Relaxed point defects in NaGaP (C2/m)

Each is one defect in a periodic cell, named by the atoms that it adds and removes. Nearby atoms may have rearranged, and its site needn't be the most stable one. Unless it was free, the lattice is the bulk crystal's, which may come from another functional.

Na in place of one Ga atom (Ga31Na33P32, charge -2), relaxed in r2SCAN+rVV10:
96
Lattice="8.3218 -7.6972 6.8685 8.3218 7.6972 6.8685 -2.4668 0 13.7515" pbc="T T T"
Na 0.793 -0.002 2.367
Na 2.74 -1.959 4.533
Na 2.738 1.966 4.533
P 5.523 -1.919 5.271
P 0.742 0.008 5.313
P 5.523 1.933 5.272
Ga 4.729 -3.843 6.522
Ga 4.737 0.001 6.508
Ga 4.731 3.849 6.52
Ga 7.152 -5.77 7.22
Ga 7.128 -1.932 7.207
Ga 2.343 -0.002 7.243
Ga 7.128 1.927 7.208
Ga 7.152 5.764 7.223
P 6.316 -3.855 8.444
P 6.339 -0.009 8.446
P 6.314 3.838 8.445
P 1.554 -1.927 8.494
P 1.56 1.913 8.496
Na 4.322 -1.94 9.233
Na -0.515 -0.004 9.237
Na 9.097 -0.002 9.212
Na 4.322 1.933 9.231
Na 9.029 -3.693 9.28
Na 9.028 3.69 9.279
Na 6.346 -3.918 11.365
Na 11.089 -1.924 11.375
Na 6.339 0.002 11.367
Na 11.087 1.934 11.375
Na 6.348 3.921 11.363
Na 1.569 -1.824 11.493
Na 1.569 1.826 11.495
P -0.653 0.002 12.049
P 4.443 -1.997 12.101
P 13.815 -1.92 12.145
P 4.443 2.012 12.099
P 9.055 -3.822 12.21
P 9.083 0.008 12.167
P 13.811 1.936 12.15
P 9.053 3.838 12.206
Ga 3.53 0.004 13.285
Ga 8.273 -5.771 13.425
Ga 3.498 -3.82 13.378
Ga 8.269 -1.906 13.435
Ga 13.065 0 13.398
Ga 8.269 1.912 13.432
Ga 3.495 3.821 13.376
Ga 8.27 5.776 13.424
Ga 5.865 -5.761 14.109
Ga 10.667 -3.849 14.121
Ga 5.879 -1.898 14.12
Ga 10.676 -0.003 14.116
Ga 5.877 1.897 14.117
Ga 10.665 3.848 14.122
Ga 5.863 5.759 14.108
Na 1.016 -0.001 14.22
P 5.092 -3.844 15.35
P 14.649 -0.008 15.332
P 5.091 3.832 15.348
P 9.892 -1.931 15.366
P 5.164 -0.004 15.402
P 9.895 1.913 15.364
P 0.136 -2.148 15.484
P 0.13 2.139 15.482
Na 3.005 -1.878 16.041
Na 3.001 1.875 16.041
Na 7.847 -3.857 16.134
Na 12.637 -1.931 16.108
Na 7.87 -0.004 16.124
Na 12.638 1.925 16.108
Na 7.847 3.848 16.134
Na 5.092 -3.881 18.272
Na 9.858 -1.95 18.29
Na 5.087 0.001 18.25
Na 14.639 0.002 18.267
Na 9.858 1.951 18.288
Na 5.094 3.884 18.273
P 7.836 -3.858 19.038
P 12.616 -1.917 19.024
P 7.832 0.004 19.018
P 12.616 1.93 19.027
P 7.837 3.868 19.04
Ga 11.813 0.001 20.235
Ga 7.085 -5.824 20.301
Ga 7.069 -1.934 20.257
Ga 7.07 1.933 20.257
Ga 7.087 5.821 20.305
Ga 9.393 -3.866 21.018
Ga 9.44 0 20.951
Ga 9.396 3.862 21.019
P 8.668 -1.881 22.183
P 13.374 -0.005 22.181
P 8.666 1.872 22.186
Na 11.39 -1.947 22.964
Na 11.39 1.944 22.966
Na 13.326 0.005 25.098

One Na vacancy (Ga32Na31P32, charge -1), relaxed in r2SCAN+rVV10:
95
Lattice="8.3218 -7.6972 6.8685 8.3218 7.6972 6.8685 -2.4668 0 13.7515" pbc="T T T"
Na 2.709 -1.834 4.414
Na 2.707 1.837 4.412
P 5.499 -1.914 5.266
P 0.75 0.006 5.331
P 5.498 1.929 5.267
Ga 4.73 -3.855 6.496
Ga 4.714 0.001 6.515
Ga 4.729 3.859 6.496
Ga 7.13 -5.798 7.224
Ga 7.113 -1.929 7.205
Ga 2.323 -0.002 7.24
Ga 7.113 1.926 7.205
Ga 7.13 5.797 7.223
P 6.326 -3.856 8.44
P 6.331 -0.007 8.442
P 6.325 3.843 8.438
P 1.561 -1.943 8.491
P 1.561 1.927 8.492
Na 9.081 -3.942 9.223
Na 4.313 -1.931 9.216
Na -0.471 -0.003 9.238
Na 9.081 -0.002 9.204
Na 4.313 1.927 9.216
Na 9.081 3.942 9.224
Na 6.325 -3.852 11.371
Na 1.539 -1.92 11.406
Na 11.077 -1.934 11.369
Na 6.305 0.002 11.366
Na 1.538 1.923 11.406
Na 11.077 1.936 11.37
Na 6.325 3.855 11.37
P 4.302 -1.921 12.144
P 13.833 -1.918 12.124
P -0.49 0.006 12.148
P 9.038 0.006 12.129
P 4.302 1.936 12.144
P 13.834 1.933 12.125
P 9.072 -3.854 12.155
P 9.071 3.868 12.155
Ga 8.286 -5.781 13.412
Ga 3.509 -3.871 13.364
Ga 8.274 -1.929 13.377
Ga 3.494 0.002 13.378
Ga 13.045 0.002 13.373
Ga 8.274 1.931 13.377
Ga 3.51 3.873 13.365
Ga 8.286 5.784 13.411
Ga 5.892 -5.782 14.097
Ga 10.663 -3.855 14.093
Ga 5.881 -1.93 14.091
Ga 1.099 -0.001 14.096
Ga 10.653 -0.002 14.06
Ga 5.881 1.926 14.091
Ga 10.664 3.851 14.094
Ga 5.892 5.778 14.098
P 5.09 -3.858 15.325
P 0.335 -1.94 15.296
P 9.867 -1.926 15.319
P 5.096 -0.007 15.327
P 14.612 -0.004 15.27
P 0.334 1.927 15.297
P 9.867 1.91 15.319
P 5.091 3.844 15.325
Na 7.849 -3.851 16.105
Na 3.067 -1.931 16.089
Na 12.63 -1.919 16.077
Na 7.85 -0.002 16.1
Na 3.066 1.927 16.09
Na 12.629 1.917 16.078
Na 7.85 3.845 16.106
Na 14.738 -0.001 18.13
Na 5.08 -3.856 18.258
Na 9.868 -1.933 18.26
Na 5.074 0.003 18.256
Na 9.868 1.936 18.26
Na 5.079 3.861 18.258
P 7.833 -3.849 19.02
P 12.648 -1.899 19.006
P 7.837 0.007 19.019
P 12.648 1.913 19.003
P 7.832 3.863 19.019
Ga 7.044 -1.934 20.245
Ga 11.832 0.002 20.248
Ga 7.043 1.937 20.245
Ga 7.048 -5.795 20.287
Ga 7.047 5.797 20.287
Ga 9.444 3.856 20.948
Ga 9.445 -3.861 20.95
Ga 9.424 -0.001 20.962
P 8.63 -1.94 22.187
P 13.408 -0.007 22.205
P 8.63 1.926 22.187
Na 11.381 -1.93 22.963
Na 11.381 1.928 22.963
Na 13.403 0.002 25.133

Ga in place of one P atom (Ga33Na32P31, charge -2), relaxed in r2SCAN+rVV10:
96
Lattice="8.3218 -7.6972 6.8685 8.3218 7.6972 6.8685 -2.4668 0 13.7515" pbc="T T T"
Na 0.757 0.004 2.169
Na 2.772 -1.93 4.472
Na 2.778 1.949 4.468
Ga 0.757 0.013 5.019
P 5.527 -1.901 5.294
P 5.53 1.917 5.301
Ga 4.714 -3.836 6.5
Ga 4.716 3.842 6.503
Ga 4.688 -0.006 6.579
Ga 2.25 -0.002 7.11
Ga 7.107 -5.763 7.181
Ga 7.129 -1.91 7.219
Ga 7.128 1.908 7.224
Ga 7.106 5.766 7.182
P 6.337 -3.85 8.441
P 6.337 3.844 8.443
P 1.573 -1.935 8.492
P 6.439 -0.005 8.505
P 1.589 1.922 8.491
Na -0.445 0.002 9.129
Na 9.09 -3.881 9.239
Na 4.309 -1.866 9.195
Na 9.137 0 9.236
Na 4.315 1.868 9.199
Na 9.089 3.878 9.237
Na 6.348 -3.882 11.385
Na 1.554 -1.931 11.363
Na 11.082 -1.926 11.383
Na 6.338 0.001 11.39
Na 1.555 1.937 11.364
Na 11.082 1.931 11.375
Na 6.345 3.894 11.382
P 4.32 -1.918 12.137
P 13.839 -1.925 12.109
P -0.49 0.009 12.114
P 4.319 1.935 12.136
P 13.837 1.941 12.112
P 9.079 -3.79 12.16
P 9.054 0.006 12.151
P 9.078 3.803 12.156
Ga 8.298 -5.827 13.291
Ga 13.036 0.002 13.336
Ga 8.293 5.83 13.28
Ga 3.514 -3.848 13.368
Ga 8.289 -1.918 13.38
Ga 3.523 0.002 13.367
Ga 8.288 1.923 13.374
Ga 3.518 3.862 13.362
Ga 1.118 -0.003 14.049
Ga 5.927 -5.724 14.112
Ga 10.636 -3.873 14.103
Ga 5.889 -1.924 14.106
Ga 10.652 0 14.076
Ga 5.887 1.921 14.101
Ga 10.634 3.878 14.1
Ga 5.922 5.726 14.105
P 14.601 -0.002 15.248
P 5.025 -3.814 15.35
P 0.333 -1.954 15.263
P 9.878 -1.921 15.33
P 5.084 -0.006 15.329
P 0.347 1.943 15.264
P 9.88 1.915 15.326
P 5.021 3.793 15.346
Na 7.842 -3.892 16.023
Na 7.835 3.885 16.023
Na 3.047 -1.898 16.119
Na 12.624 -1.942 16.075
Na 7.846 0.002 16.072
Na 3.049 1.889 16.124
Na 12.626 1.943 16.079
Na 5.061 -3.817 18.246
Na 9.875 -1.924 18.224
Na 14.635 0.009 18.2
Na 9.872 1.934 18.223
Na 5.057 3.822 18.246
Na 5.071 0.003 18.257
P 7.823 -3.829 18.977
P 12.627 -1.909 18.994
P 7.842 0.01 19.006
P 12.621 1.938 19.006
P 7.819 3.845 18.972
Ga 7.048 -5.757 20.218
Ga 7.047 -1.922 20.242
Ga 11.86 0.003 20.24
Ga 7.044 1.928 20.243
Ga 7.044 5.762 20.215
Ga 9.45 -3.838 20.907
Ga 9.451 -0.001 20.941
Ga 9.444 3.843 20.906
P 8.651 -1.939 22.177
P 13.415 -0.007 22.183
P 8.654 1.928 22.175
Na 11.401 -1.925 22.95
Na 11.402 1.923 22.95
Na 13.402 0.006 25.097
